Relaxed structures: amorphous SiO2/HfO2 with an oxide layer of 75% Al and 25% Bi

Each slab has the added oxide between SiO2 below and HfO2 above. Learned potentials melted, quenched and relaxed it. DFT then relaxed only its middle, for up to 12 steps.

A slab (Al6Bi2Hf24O108Si24), relaxed in r2SCAN:
164
Lattice="10.5 0 0 0 10.5 0 0 0 29" pbc="T T F"
O 7.549 8.555 5.373
O 10.416 8.448 5.509
O 9.002 6.321 5.554
O 5.518 10.246 5.717
O 6.22 2.295 5.904
Si 8.935 7.883 5.914
O 3.552 1.296 6.014
O 8.865 1.651 6.097
O 2.268 9.375 6.126
O 0.997 1.225 6.242
O 2.024 6.709 6.166
O 0.493 4.634 6.312
Si 5.123 1.172 6.394
O 8.237 4.099 6.364
Si 1.264 8.144 6.413
Si 6.49 9.203 6.451
Si 2.34 0.419 6.648
Si 7.66 2.62 6.616
Si 9.44 5.14 6.582
Si 1.809 5.321 7.033
Si 10.136 1.412 7.067
O 3.163 4.462 7.335
O 5.609 8.139 7.307
O 8.773 8.165 7.522
O 7.305 10.165 7.5
O 9.89 0.076 7.946
O 5.156 1.197 8.032
O 0.75 8.021 7.962
O 10.246 2.674 8.096
O 9.471 5.821 8.06
O 7.465 2.416 8.22
Si 8.641 9.618 8.224
O 2.434 0.303 8.258
O 1.423 5.681 8.586
O 5.323 3.706 8.732
Si 4.047 4.688 8.727
O 4.529 6.225 8.738
Si 0.167 6.698 8.758
Si 5.025 7.752 8.783
Si 6.013 2.256 8.929
O 3.753 8.69 9.199
Si 10.391 2.759 9.69
Si 2.86 9.969 9.676
O 6.243 7.824 9.82
O 8.402 9.424 9.799
O 1.476 2.59 10.049
O 3.172 4.629 10.058
O 10.191 7.07 10.21
O 9.935 4.209 10.286
O 6.307 1.779 10.426
O 9.542 1.672 10.528
O 3.61 0.482 10.746
Si 7.276 8.668 10.691
O 1.781 9.27 10.709
Si 2.351 3.607 10.948
O 6.436 9.79 11.466
Si 6.553 0.863 11.742
O 3.566 2.898 11.713
Si 9.586 7.253 11.692
O 8.039 7.685 11.705
Si 10.202 4.438 11.882
O 1.338 4.324 12.018
Si 3.754 1.353 12.13
Si 9.438 1.712 12.173
Si 1.611 8.618 12.219
O 0.018 8.332 12.374
O 7.933 1.176 12.5
O 9.683 5.833 12.45
O 5.294 1.209 12.699
O 9.39 3.29 12.668
O 0.245 1.102 12.785
O 2.607 7.446 12.753
O 2.889 1.227 13.459
O 1.855 9.534 13.539
O 5.599 5.317 14.028
Bi 3.27 4.998 14.124
Al 0.841 0.306 14.231
Al 2.887 8.222 14.475
Bi 6.478 3.512 14.59
O 9.79 10.324 14.835
O 4.453 3.05 14.884
O 3.936 6.821 15.048
O 4.075 9.541 14.993
Hf 3.809 1.16 15.277
Al 5.574 6.299 15.626
O 1.794 0.787 15.738
O 1.627 7.944 15.676
O 5.992 0.668 15.753
O 6.446 7.885 15.82
Al 5.611 9.43 15.778
O 2.186 4.605 15.924
O 6.541 4.764 16.257
Al 9.272 10.493 16.393
O 8.702 1.571 17.065
O 3.617 1.634 17.281
O 8.025 9.553 17.358
O 10.488 6.144 17.491
O 5.141 6.451 17.466
Hf 1.208 7.923 17.503
O 0.068 9.83 17.492
O 5.455 9.597 17.615
Hf 1.467 4.638 17.7
Hf 6.846 0.901 17.756
O 0.728 2.664 17.761
O 6.074 2.736 17.817
Hf 1.707 0.834 17.854
Al 6.815 4.425 18.025
Hf 6.712 7.857 17.993
O 7.604 6.089 18.053
O 2.569 9.361 18.124
O 2.421 6.518 18.331
O 3.139 4.164 18.805
O 8.341 4.011 18.863
Hf 9.573 2.47 19.008
Hf 4.352 2.571 19.012
Hf 4.167 6.005 19.098
Hf 9.32 6.058 19.128
Hf 9.335 9.621 19.204
Hf 4.165 9.819 19.194
O 8.22 0.86 19.393
O 5.575 0.832 19.525
O 3.011 1.014 19.512
O 5.595 4.494 19.5
O 0.181 7.921 19.512
O 8.13 8.007 19.453
O 0.323 0.787 19.564
O 0.234 4.465 19.576
O 5.242 7.9 19.573
O 4.358 2.643 21.232
O 9.61 2.647 21.222
O 4.359 6.14 21.231
O 9.611 6.139 21.221
O 4.363 9.64 21.23
O 9.614 9.639 21.221
O 1.638 2.635 21.424
O 6.885 2.639 21.427
O 1.638 6.135 21.426
O 6.887 6.138 21.427
O 1.641 9.636 21.421
O 6.888 9.638 21.422
Hf 0.528 0.884 21.706
Hf 5.775 0.887 21.715
Hf 0.525 4.385 21.709
Hf 5.773 4.389 21.717
Hf 0.528 7.884 21.706
Hf 5.776 7.888 21.715
Hf 3.109 2.634 22.816
Hf 8.363 2.638 22.809
Hf 3.11 6.134 22.816
Hf 8.364 6.136 22.81
Hf 3.11 9.634 22.813
Hf 8.364 9.636 22.807
O 1.964 0.883 23.237
O 4.406 0.888 23.187
O 7.219 0.887 23.237
O 9.658 0.89 23.175
O 1.963 4.383 23.239
O 4.404 4.389 23.19
O 7.216 4.388 23.24
O 9.656 4.39 23.183
O 1.964 7.886 23.237
O 4.406 7.887 23.187
O 7.218 7.889 23.238
O 9.658 7.886 23.178

A slab (Al6Bi2Hf24O108Si24), relaxed in r2SCAN:
164
Lattice="10.5 0 0 0 10.5 0 0 0 29" pbc="T T F"
O 6.747 2.186 5.438
O 5.884 4.93 5.352
O 7.482 9.965 5.505
O 4.007 6.961 5.637
O 6.456 7.503 5.65
O 4.28 2.982 5.801
O 2.08 8.963 5.845
O 2.395 1.121 5.92
Si 5.82 3.424 6.008
O 1.711 3.65 6.004
O 1.597 6.34 5.974
Si 5.43 6.338 6.08
Si 7.099 0.85 6.305
Si 2.645 7.499 6.326
Si 7.484 8.54 6.316
Si 2.865 2.581 6.441
O 9.919 5.189 6.424
O 8.898 7.745 6.363
Si 1.023 4.974 6.615
Si 1.762 10.338 6.675
O 0.201 0.15 7.005
O 5.765 0.5 7.204
O 8.332 1.097 7.325
Si 9.241 6.435 7.253
O 6.34 3.605 7.549
O 5.428 6.012 7.695
O 7.943 5.783 7.944
O 2.886 7.628 7.931
O 7.07 8.876 7.864
O 3.097 2.569 8.041
Si 9.657 0.679 8.135
O 2.472 10.2 8.119
O 1.308 4.886 8.217
Si 6.574 5.019 8.332
O 10.321 6.966 8.374
Si 6.027 9.979 8.455
O 10.076 2.051 8.929
Si 3.154 8.936 8.853
O 4.735 9.194 8.983
Si 0.455 5.724 9.288
O 9.335 10.091 9.295
O 6.777 0.136 9.703
Si 3.154 2.756 9.653
O 10.019 4.535 9.885
O 6.567 4.878 9.901
O 1.677 2.874 10.223
Si 0.075 2.992 10.161
O 2.294 8.775 10.227
O 3.954 1.447 10.281
O 3.886 4.051 10.416
O 1.35 6.346 10.45
Si 8.16 10.13 10.427
O 7.856 8.591 10.975
Si 1.369 7.797 11.18
Si 7.075 4.947 11.437
O 10.279 8.125 11.517
O 10.126 2.609 11.621
O 8.368 0.579 11.667
O 8.055 6.206 11.687
Si 4.362 1.2 11.844
O 7.578 3.523 11.932
Si 4.337 4.175 11.99
O 5.492 0.068 12.096
Si 8.8 7.615 12.137
O 5.606 5.212 12.205
Al 8.622 2.163 12.3
Bi 5.928 8.556 12.26
O 4.818 2.668 12.442
O 2.273 7.629 12.485
O 3.065 0.747 12.692
O 3.245 4.751 13.107
O 7.799 8.413 13.383
Al 2.97 6.528 13.551
O 9.54 6.894 13.666
O 8.635 2.137 14.034
O 4.431 7.358 14.065
Si 3.048 0.726 14.318
O 0.172 4.021 14.65
Al 10.473 5.828 14.694
O 1.71 6.048 14.717
O 4.51 0.213 14.846
O 1.772 10.364 14.757
O 2.902 2.275 14.858
Si 9.563 2.832 15.146
Hf 2.295 4.046 15.21
O 6.745 6.233 15.217
Bi 6.375 4.145 15.262
Hf 8.285 7.756 15.321
Al 5.345 7.318 15.509
O 6.327 8.802 15.456
Al 0.495 0.068 15.89
O 10.436 1.734 15.941
O 8.482 3.829 15.937
O 4.021 4.949 15.898
O 9.503 9.364 16.037
O 9.521 6.283 16.135
Al 5.565 10.27 16.083
O 1.71 4.32 17.168
O 4.687 7.463 17.172
O 6.879 0.196 17.26
O 6.556 4.482 17.346
O 1.521 10.246 17.364
O 4.43 0.115 17.472
O 7.658 7.583 17.53
O 2.148 7.302 17.641
Hf 8.565 5.181 17.68
Hf 3.405 5.5 17.807
Hf 3.225 9.026 17.932
Hf 8.553 9.581 17.89
O 9.434 0.755 18.43
O 9.462 3.567 18.368
O 4.045 3.653 18.404
O 10.046 5.871 18.894
Hf 5.819 0.279 19.041
Hf 0.759 3.925 18.972
Hf 6.1 7.392 18.971
O 10.049 8.863 19.032
Hf 0.665 0.323 19.108
Hf 5.77 3.98 19.142
Hf 0.784 7.318 19.144
O 4.774 5.906 19.245
O 4.716 8.955 19.329
O 1.558 2.118 19.492
O 6.544 2.106 19.469
O 7.304 5.63 19.495
O 7.221 9.289 19.525
O 2.031 5.552 19.574
O 2.065 9.161 19.599
O 0.769 0.393 21.219
O 6.02 0.391 21.221
O 0.765 3.881 21.229
O 6.016 3.88 21.223
O 0.768 7.379 21.218
O 6.019 7.381 21.216
O 3.294 0.383 21.41
O 8.544 0.387 21.417
O 3.29 3.879 21.423
O 8.541 3.884 21.426
O 3.29 7.377 21.407
O 8.541 7.385 21.414
Hf 2.174 2.131 21.709
Hf 7.426 2.134 21.711
Hf 2.173 5.628 21.708
Hf 7.426 5.633 21.705
Hf 2.178 9.131 21.696
Hf 7.428 9.135 21.704
Hf 4.76 0.38 22.8
Hf 10.013 0.384 22.803
Hf 4.761 3.878 22.805
Hf 10.009 3.883 22.812
Hf 4.758 7.378 22.795
Hf 10.01 7.384 22.801
O 0.802 2.13 23.182
O 3.61 2.126 23.235
O 6.05 2.132 23.18
O 8.862 2.133 23.239
O 0.8 5.635 23.18
O 3.611 5.633 23.231
O 6.049 5.632 23.172
O 8.86 5.638 23.233
O 0.801 9.135 23.163
O 3.611 9.128 23.221
O 6.049 9.132 23.168
O 8.863 9.134 23.232

A slab (Al6Bi2Hf24O108Si24), relaxed in r2SCAN:
164
Lattice="10.5 0 0 0 10.5 0 0 0 29" pbc="T T F"
O 0.84 8.941 5.364
O 9.098 7.178 5.606
O 3.725 9.862 5.627
O 5.346 7.885 5.683
O 6.382 10.398 5.818
O 1.665 0.791 5.931
O 8.989 4.465 5.869
O 8.192 1.866 6.024
O 2.261 3.598 6.095
O 4.191 5.452 6.059
O 6.791 5.821 6.084
Si 9.937 8.491 6.143
Si 2.143 9.735 6.068
O 8.937 9.77 6.233
Si 5.168 9.394 6.251
Si 8.383 5.905 6.353
Si 7.77 0.373 6.532
Si 5.375 6.476 6.482
Si 1.586 2.216 6.693
Si 9.028 3.075 6.72
O 0.037 2.566 6.899
Si 2.922 4.879 6.887
O 1.899 6.135 7.126
O 2.336 8.826 7.429
O 10.449 7.977 7.598
Si 1.474 7.513 7.906
O 5.347 9.317 7.879
O 8.534 5.994 7.978
O 7.542 0.557 8.127
O 2.355 1.893 8.079
O 5.153 6.781 8.079
O 8.458 3.424 8.218
O 3.437 4.273 8.318
Si 5.214 8.133 8.994
Si 2.932 2.97 9.133
Si 8.52 4.809 9.089
O 1.68 7.434 9.515
Si 7.704 0.575 9.707
O 4.087 2.191 9.892
O 9.902 4.761 9.907
O 1.8 3.708 10.048
O 6.405 7.566 10.043
O 9.229 0.138 10.088
O 7.185 2.043 10.069
O 4.308 8.96 10.097
O 7.326 4.644 10.218
O 6.66 10.13 10.482
Si 0.652 4.52 10.887
Si 7.024 3.272 11.07
Si 1.365 7.567 11.126
O 1.038 0.947 11.242
Si 5.266 9.738 11.2
Si 10.252 10.426 11.347
O 0.329 8.865 11.372
Si 4.356 2.108 11.473
O 0.915 6.011 11.486
Si 6.298 7.251 11.656
O 5.55 3.154 11.779
O 4.61 0.556 11.864
O 5.133 6.162 11.915
O 0.499 3.467 12.127
O 2.641 7.707 12.113
O 3.002 2.548 12.246
O 8.108 2.98 12.212
Si 1.402 2.112 12.338
O 5.622 8.635 12.342
O 7.723 7.005 12.418
O 9.378 0.543 12.605
Al 3.797 6.676 12.859
Si 8.438 1.763 13.233
O 7.137 1.006 13.841
O 1.245 1.55 13.822
Si 7.899 6.623 14.032
O 8.803 5.336 14.343
O 9.15 2.572 14.441
O 3.578 5.866 14.383
O 6.366 6.369 14.466
Bi 3.485 2.033 14.97
O 8.495 7.837 15.016
Al 0.257 2.288 15.218
O 1.814 3.369 15.335
O 0.791 6.714 15.458
Bi 7.638 10.41 15.597
Al 8.599 4.144 15.657
Hf 2.092 5.325 15.819
Hf 5.23 5.595 15.828
O 10.461 0.718 15.966
O 6.865 3.91 16.05
O 5.585 0.024 16.239
O 2.927 0.444 16.247
O 4.383 3.657 16.183
O 4.947 7.863 16.33
O 10.027 3.387 16.495
Hf 9.757 7.184 16.521
Al 4.052 9.495 16.602
O 8.727 5.513 17.009
O 3.503 5.899 17.091
O 2.374 8.908 17.33
Hf 0.962 0.032 17.434
O 10.045 8.981 17.405
O 7.272 1.598 17.545
Hf 5.793 3.291 17.741
O 1.242 5.121 17.686
O 6.155 5.645 17.753
O 7.238 9.103 17.791
O 1.432 2.071 17.892
Al 6.034 0.245 18.125
Al 0.445 3.589 18.053
Hf 5.74 7.606 18.189
O 4.801 1.571 18.372
O 4.71 9.48 18.416
O 9.433 7.073 18.799
O 4.126 3.883 18.929
O 9.719 0.36 19.01
Hf 2.832 5.486 19.024
Hf 8.183 5.454 18.96
O 9.482 3.675 19.073
Hf 8.727 8.967 19.113
Hf 8.444 1.89 19.208
Hf 3.002 2.13 19.186
Hf 2.935 8.71 19.242
O 4.224 7.102 19.358
O 2.104 0.141 19.517
O 6.985 3.629 19.458
O 7.048 0.271 19.679
O 1.712 3.735 19.691
O 1.707 7.19 19.665
O 7.125 7.214 19.661
O 2.98 1.948 21.283
O 8.228 1.959 21.274
O 8.232 5.445 21.274
O 2.982 5.454 21.281
O 2.978 8.95 21.282
O 8.226 8.947 21.274
O 0.454 1.952 21.469
O 5.702 1.952 21.469
O 0.457 5.453 21.474
O 5.705 5.451 21.467
O 0.452 8.952 21.468
O 5.7 8.952 21.47
Hf 1.571 0.202 21.765
Hf 6.818 0.202 21.757
Hf 1.574 3.701 21.765
Hf 6.825 3.701 21.76
Hf 1.573 7.203 21.767
Hf 6.82 7.202 21.757
Hf 4.239 1.95 22.865
Hf 9.486 1.951 22.858
Hf 4.242 5.45 22.863
Hf 9.486 5.449 22.86
Hf 4.236 8.95 22.866
Hf 9.484 8.95 22.858
O 2.945 0.2 23.236
O 8.195 0.203 23.223
O 2.95 3.703 23.235
O 8.197 3.703 23.235
O 2.948 7.203 23.238
O 8.196 7.198 23.226
O 0.135 0.201 23.287
O 5.388 0.201 23.289
O 0.139 3.699 23.289
O 5.392 3.7 23.287
O 0.136 7.202 23.29
O 5.39 7.2 23.286

A slab (Al6Bi2Hf24O108Si24), relaxed in r2SCAN:
164
Lattice="10.5 0 0 0 10.5 0 0 0 29" pbc="T T F"
O 9.739 0.756 5.26
O 1.187 9.284 5.389
O 9.006 8.667 5.587
O 8.738 3.546 5.686
O 8.251 6.157 5.671
Si 10.173 9.781 5.846
O 2.245 6.961 6.046
O 3.973 8.956 5.989
O 6.047 0.08 6.104
Si 9.345 2.083 6.17
O 5.645 2.652 6.196
O 3.972 4.904 6.195
O 6.487 8.022 6.258
Si 2.411 8.58 6.261
Si 8.047 7.609 6.385
Si 8.325 4.835 6.608
O 3.032 2.526 6.714
Si 5.438 9.182 6.664
O 0.265 2.458 6.836
Si 4.377 3.445 6.828
Si 6.451 1.424 6.908
O 8.058 1.578 7.03
Si 2.793 5.747 6.975
O 1.712 4.614 7.446
Si 1.647 2.975 7.469
O 6.914 4.845 7.455
O 10.213 9.863 7.467
O 9.506 5.06 7.721
O 2.159 9.079 7.797
O 8.411 7.379 7.993
O 3.34 6.514 8.287
O 5.422 9.258 8.307
O 5.941 1.275 8.441
O 4.755 3.789 8.388
O 0.404 7.352 8.39
Si 0.667 8.96 8.411
Si 9.608 6.411 8.619
Si 6.05 4.673 8.836
O 1.731 2.239 8.898
Si 5.638 10.467 9.338
O 5.609 6.054 9.511
O 7.026 3.733 9.685
Si 4.063 6.532 9.776
O 0.52 9.556 9.886
O 9.458 5.93 10.169
O 4.347 0.073 10.308
O 6.924 10.127 10.261
O 3.995 8 10.385
Si 1.551 2.65 10.472
O 0.289 3.685 10.574
O 9.138 0.704 10.926
Si 0.11 0.086 11.048
O 3.527 5.56 10.982
O 1.146 1.286 11.216
O 2.908 3.137 11.216
Si 6.925 3.439 11.247
Si 9.731 4.721 11.245
Si 4.09 9.31 11.328
Si 7.633 0.445 11.45
O 6.892 1.882 11.63
O 5.51 4.013 11.785
O 8.316 4.075 11.799
Si 3.878 4.255 11.906
O 2.659 9.501 12.047
O 5.244 9.257 12.408
O 0.12 9.719 12.42
O 10.394 5.205 12.618
O 1.259 7.347 12.786
Si 1.468 8.936 12.935
O 7.568 10.309 12.932
O 9.158 7.408 13.433
O 3.681 4.27 13.514
Si 0.031 6.53 13.522
Al 5.883 9.929 13.876
Bi 9.026 9.206 14.418
O 1.508 9.272 14.501
Bi 7.014 3.017 14.728
O 4.257 9.695 14.788
O 5.937 1.095 14.865
O 0.342 6.205 15.044
O 6.926 8.982 14.957
Al 3.705 3.9 15.212
Al 2.858 8.941 15.52
O 3.082 2.346 15.923
O 8.669 3.124 15.951
O 5.411 3.726 16.017
O 2.502 4.794 16.142
Hf 4.401 0.692 16.236
Al 1.32 6.151 16.437
O 2.551 7.506 16.472
O 8.736 8.251 16.533
Al 7.141 9.062 16.694
O 2.897 10.011 16.97
O 5.532 9.582 17.203
Hf 2.135 3.282 17.577
O 0.429 2.152 17.684
O 0.555 4.748 17.739
Hf 9.136 3.289 17.886
O 0.534 7.257 17.862
O 7.917 10.161 17.912
O 4.558 1.692 17.966
O 7.351 2.216 17.952
O 7.486 4.774 18.026
Hf 5.8 3.515 18.239
O 0.502 9.817 18.2
O 3.906 4.361 18.298
Hf 2.197 8.553 18.332
Hf 9.356 8.652 18.39
O 6.985 7.706 18.594
O 4.196 7.648 18.74
Al 5.541 8.726 18.732
O 2.301 2.07 19.346
Hf 0.555 0.923 19.397
Hf 7.544 0.876 19.487
O 9.276 1.939 19.516
Hf 0.457 5.879 19.502
Hf 7.601 6.007 19.581
Hf 3.761 5.867 19.651
O 9.3 7.114 19.716
O 2.09 7.089 19.797
Hf 4.053 1.245 19.872
O 5.821 2.221 19.942
O 9.252 4.626 19.894
O 5.652 10.043 19.921
O 2.437 10.061 19.91
O 2.119 4.657 20.028
O 5.731 5.093 19.957
O 9.189 9.984 20.036
O 0.464 2.971 21.611
O 3.989 2.972 21.614
O 7.477 2.969 21.617
O 0.479 8.222 21.61
O 3.999 8.223 21.607
O 7.489 8.221 21.612
O 0.48 0.249 21.803
O 3.985 0.251 21.801
O 7.483 0.251 21.809
O 0.481 5.497 21.809
O 3.987 5.498 21.81
O 7.483 5.5 21.816
Hf 2.232 4.391 22.094
Hf 5.735 4.386 22.103
Hf 9.229 4.385 22.1
Hf 2.233 9.64 22.087
Hf 5.735 9.636 22.091
Hf 9.231 9.636 22.093
Hf 0.476 1.723 23.195
Hf 3.981 1.721 23.195
Hf 7.479 1.722 23.202
Hf 0.485 6.974 23.196
Hf 3.99 6.976 23.195
Hf 7.487 6.976 23.202
O 2.23 0.582 23.613
O 5.727 0.576 23.618
O 9.232 0.576 23.62
O 2.224 3.021 23.561
O 5.729 3.019 23.58
O 9.223 3.019 23.578
O 2.236 5.835 23.619
O 5.734 5.831 23.627
O 9.238 5.829 23.624
O 2.24 8.274 23.559
O 5.74 8.273 23.57
O 9.236 8.272 23.573

A slab (Al6Bi2Hf24O108Si24), relaxed in r2SCAN:
164
Lattice="10.5 0 0 0 10.5 0 0 0 28" pbc="T T F"
O 0.157 7.94 5.149
O 8.508 2.124 5.181
O 2.84 7.321 5.231
O 8 7.351 5.192
O 0.565 1.267 5.336
O 2.162 9.77 5.346
O 5.884 2.443 5.421
O 5.411 6.386 5.396
O 7.429 4.682 5.55
O 9.048 9.944 5.547
O 3.276 1.653 5.552
Si 1.643 8.293 5.729
Si 9.534 1 5.814
Si 9.2 8.319 5.798
Si 7.337 3.072 5.855
Si 6.974 6.236 5.868
Si 1.981 0.748 5.961
Si 3.934 6.487 6.091
O 3.195 5.057 6.316
Si 4.66 1.943 6.371
O 4.979 0.571 7.186
O 1.437 8.235 7.325
O 9.583 1.3 7.418
O 9.196 7.953 7.401
O 7.467 2.858 7.463
O 4.41 3.12 7.46
O 7.012 6.582 7.469
O 4.149 7.168 7.532
O 1.915 0.639 7.606
Si 3.121 4.091 7.604
O 1.792 3.168 7.736
O 7.395 0.229 8.033
Si 8.22 1.629 8.221
Si 5.835 0.018 8.439
Si 8.152 7.243 8.429
Si 1.863 1.843 8.698
O 5.329 9.057 8.778
Si 1.527 8.028 8.916
Si 4.479 7.718 8.986
O 3.383 4.789 9.056
O 8.791 6.081 9.317
O 7.594 8.357 9.438
O 1.064 6.554 9.454
O 3.051 8.186 9.591
O 5.634 0.986 9.737
O 3.04 2.353 9.722
O 0.698 1.462 9.806
O 8.531 1.762 9.752
O 0.86 9.13 9.848
O 5.186 6.664 9.985
Si 3.181 3.856 10.413
O 8.655 3.996 10.774
Si 8.676 5.567 10.838
Si 1.064 6.057 11.017
Si 7.527 8.825 10.975
O 1.899 4.669 11.113
Si 8.441 2.504 11.156
Si 6.125 0.962 11.284
O 7.386 10.39 11.318
Si 0.625 1.314 11.433
Al 1.708 9.028 11.383
O 4.334 3.792 11.539
O 7.263 5.959 11.522
Si 5.817 6.709 11.484
O 10.065 5.867 11.601
O 8.898 8.331 11.615
O 6.184 8.267 11.722
O 6.973 2.278 11.791
O 1.933 2.046 11.982
O 1.629 7.279 11.98
O 9.73 2.004 12.056
O 0.521 10.282 12.063
O 4.896 0.665 12.208
O 4.875 6.212 12.676
O 2.93 9.162 12.688
Al 4.646 4.527 13.109
Hf 9.395 9.244 13.281
Al 4.136 10.25 13.449
Al 2.528 2.355 13.543
Al 1.997 7.93 13.809
O 3.151 3.965 14.003
O 0.243 8.179 14.168
O 8.906 0.386 14.323
O 5.927 4.316 14.339
O 8.017 8.163 14.321
O 3.413 1.086 14.394
O 1.091 1.764 14.384
O 5.316 9.643 14.547
O 8.517 3.623 14.575
Hf 9.698 2.033 14.774
O 2.437 6.598 14.946
Bi 6.033 7.897 15.146
O 2.402 9.201 15.145
Si 7.251 4.334 15.255
Al 2.469 4.881 15.434
Hf 2.016 0.552 15.878
O 1.101 3.967 16.077
O 7.73 5.706 16.067
Bi 9.147 7.783 16.24
O 10.446 1.556 16.596
O 6.858 3.538 16.669
O 3.787 4.513 16.652
Hf 2.03 8.006 16.806
O 7.16 8.807 16.792
O 0.263 9.474 16.818
O 3.283 1.744 16.998
O 0.616 6.547 16.977
Hf 4.979 2.851 17.061
O 3.602 7.118 17.484
O 2.728 9.845 17.508
O 5.634 1.059 17.821
Hf 0.507 3.211 17.806
O 8.446 0.995 18.144
Hf 7.564 5.131 18.124
Hf 10.181 0.152 18.351
Hf 3.944 5.495 18.442
O 5.83 5.982 18.381
Hf 7.064 10.072 18.356
O 8.88 6.548 18.468
Hf 3.874 0.359 18.595
O 9.187 3.836 18.643
O 1.236 1.542 18.726
O 1.693 4.605 18.809
O 4.978 3.547 18.866
Hf 0.332 6.374 18.907
O 1.503 8.009 18.957
O 8.841 9.134 18.977
O 5.192 9.344 18.984
O 0.013 5.011 20.558
O 3.515 5.01 20.563
O 7.012 5.017 20.561
O 0.01 10.262 20.559
O 3.516 10.259 20.562
O 7.013 10.266 20.559
O 0.013 7.734 20.75
O 0.014 2.484 20.755
O 3.512 2.481 20.755
O 7.012 2.489 20.753
O 3.512 7.731 20.756
O 7.013 7.739 20.76
Hf 1.764 3.598 21.044
Hf 5.262 3.602 21.044
Hf 8.763 3.603 21.042
Hf 1.763 8.848 21.042
Hf 5.261 8.851 21.046
Hf 8.763 8.853 21.043
Hf 0.011 1.013 22.145
Hf 3.512 1.012 22.146
Hf 7.012 1.016 22.143
Hf 0.012 6.264 22.142
Hf 3.512 6.262 22.148
Hf 7.012 6.265 22.148
O 1.762 4.968 22.516
O 5.264 4.97 22.519
O 8.763 4.97 22.516
O 1.761 10.218 22.513
O 5.264 10.22 22.52
O 8.763 10.22 22.517
O 1.762 2.16 22.574
O 5.262 2.161 22.57
O 8.761 2.163 22.568
O 1.76 7.411 22.571
O 5.26 7.411 22.575
O 8.765 7.413 22.57

A slab (Al6Bi2Hf24O108Si24), relaxed in r2SCAN:
164
Lattice="10.5 0 0 0 10.5 0 0 0 29" pbc="T T F"
O 2.934 7.616 5.181
O 2.021 5.082 5.334
O 2.283 10.496 5.549
O 10.009 3.853 5.699
O 4.697 5.555 5.739
Si 3.159 6.142 5.864
O 1.854 2.555 5.954
O 7.084 4.106 5.955
Si 1.091 3.98 6.133
Si 2.674 8.983 6.062
O 6.705 0.15 6.313
Si 2.622 1.268 6.532
O 4.266 1.364 6.52
Si 8.585 3.684 6.546
O 9.384 10.019 6.509
Si 6.032 5.204 6.629
O 4.204 9.258 6.64
Si 5.177 0.056 6.919
O 8.49 2.088 6.89
O 6.965 6.523 6.882
O 1.292 8.655 6.894
Si 8.154 0.487 7.04
O 9.471 7.399 7.112
Si 10.236 8.835 7.305
O 2.877 6.383 7.452
O 1.141 4.42 7.699
O 8.774 4.814 7.726
Si 8.352 6.4 7.745
O 2.164 1.002 8.092
O 5.543 4.683 8.102
Si 2.068 5.465 8.515
O 5.476 10.496 8.482
O 8.065 0.122 8.618
O 10.206 9.215 8.886
O 4.017 2.656 9.012
O 8.076 6.761 9.247
Si 4.622 4.13 9.291
Si 2.912 1.565 9.506
O 3.213 4.909 9.498
O 1.066 6.272 9.509
Si 8.992 9.938 9.742
Si 5.446 0.311 10.067
O 6.451 1.626 10.219
O 3.831 0.501 10.288
O 5.601 4.321 10.553
O 9.074 0.726 10.726
O 1.941 2.109 10.735
Si 8.309 7.224 10.749
O 8.341 8.83 10.717
Si 7.789 1.69 11.138
O 8.398 3.204 11.132
Si 0.629 6.062 11.064
O 0.326 4.471 11.324
O 5.927 9.861 11.27
O 4.51 6.453 11.413
O 9.73 6.796 11.357
Si 5.814 5.573 11.575
O 7.117 6.526 11.55
Si 9.674 3.597 12.054
O 1.749 6.564 12.099
O 3.41 8.945 12.131
Si 1.464 1.814 12.299
Al 3.33 7.287 12.281
O 10.38 2.154 12.416
O 7.326 1.245 12.645
O 1.762 0.297 12.711
Al 6.034 0.03 12.904
O 5.864 4.853 13.005
Si 3.172 10.124 13.143
O 4.427 0.6 13.301
O 9.194 4.285 13.412
Bi 3.068 4.54 13.531
O 2.084 2.621 13.62
O 3.792 6.938 14.049
Bi 8.924 0.573 14.499
O 6.616 9.824 14.485
O 2.923 9.393 14.659
O 0.021 9.835 14.796
Hf 6.175 4.713 14.92
Al 9.123 3.68 15.008
O 4.279 4.005 15.086
O 7.417 3.128 15.248
O 1.617 4.765 15.189
O 10.166 2.264 15.301
Si 3.41 7.92 15.252
O 7.443 6.194 15.393
O 1.967 7.549 15.949
Hf 1.557 2.799 15.995
O 9.956 7.267 15.979
Al 0.731 6.035 16.127
O 2.218 0.95 16.195
O 9.659 4.746 16.235
Hf 1.284 9.598 16.21
O 4.6 8.295 16.334
Si 8.465 6.888 16.43
Hf 6.407 9.652 16.449
O 7.976 0.573 16.764
O 5.308 0.892 16.889
O 5.918 4.363 16.933
O 7.697 8.232 16.998
Hf 6.62 2.465 17.128
O 0.084 10.376 17.641
O 2.946 2.954 17.689
O 0.347 2.69 17.783
O 0.857 5.469 17.823
O 3.31 6.368 17.832
Al 9.483 1.258 17.94
O 8.401 2.7 17.913
Hf 3.601 0.923 18.034
O 8.471 6.19 17.986
O 2.714 9.622 18.003
Al 4.341 7.909 18.183
Hf 9.466 4.439 18.302
O 5.653 6.617 18.36
Hf 4.687 4.907 18.459
O 5.783 9.085 18.603
O 5.654 2.995 18.879
Hf 7.273 7.433 19.154
O 0.667 8.067 19.184
Hf 1.611 3.176 19.341
Hf 1.837 6.509 19.287
O 2.196 1.246 19.645
Hf 0.898 9.963 19.556
O 4.696 0.713 19.745
O 9.871 1.036 19.722
O 2.979 4.63 19.672
O 3.497 7.803 19.785
O 8.092 9.031 19.844
O 8.143 4.15 19.934
O 0.177 4.555 19.976
O 5.338 5.116 20.557
Hf 6.323 10.009 20.584
Hf 6.448 3.297 20.717
O 7.227 1.451 20.877
O 7.889 6.506 20.962
O 5.861 7.943 21.26
O 2.334 9.752 21.258
O 1.969 3.107 21.384
O 2.188 6.367 21.398
O 10.345 9.727 21.382
Hf 3.545 1.115 21.52
Hf 9.184 4.795 21.638
O 10.23 6.585 21.636
Hf 9.151 0.973 21.672
O 4.593 2.934 21.673
Hf 3.488 4.728 21.698
Hf 3.776 8.152 21.707
O 9.84 2.891 21.877
O 4.772 10.076 21.945
Hf 8.847 8.095 22.043
O 7.844 9.889 22.041
O 7.275 4.308 22.418
Hf 6.402 6.172 22.497
O 4.406 6.319 22.758
Hf 1.152 9.825 22.971
Hf 0.976 2.94 23.078
Hf 1.091 6.478 23.097
O 2.364 1.157 23.183
O 2.445 8.203 23.337
O 10.36 0.975 23.365
O 2.357 4.583 23.406
O 10.381 4.766 23.418
O 7.677 7.298 23.448
O 10.418 8.236 23.522
